Relaxed structures from a DFT study of gaseous NbO2F; name: fluorodioxoniobium

They can include metastable forms and fragments. An ion may have rearranged or come apart. Learned potentials proposed many of the starting structures.

The neutral form of NbO2F (1 F, 1 Nb and 2 O atoms, singlet), relaxed in ωB97X-D3(BJ):
4
pbc="F F F"
Nb -0.125 -0.294 -0.142
O -0.401 0.888 -1.334
O -1.176 0.012 1.16
F 1.702 -0.606 0.316

The cation of NbO2F (1 F, 1 Nb and 2 O atoms, charge +1, doublet), relaxed in ωB97X-D3(BJ):
4
pbc="F F F"
Nb 0.212 0.424 0.181
O -0.425 0.622 -1.335
O -1.293 -0.189 1.036
F 1.506 -0.857 0.118

The anion of NbO2F (1 F, 1 Nb and 2 O atoms, charge -1, doublet), relaxed in ωB97X-D3(BJ):
4
pbc="F F F"
Nb -0.118 -0.246 -0.13
O -0.388 0.919 -1.404
O -1.238 -0.043 1.196
F 1.745 -0.63 0.339
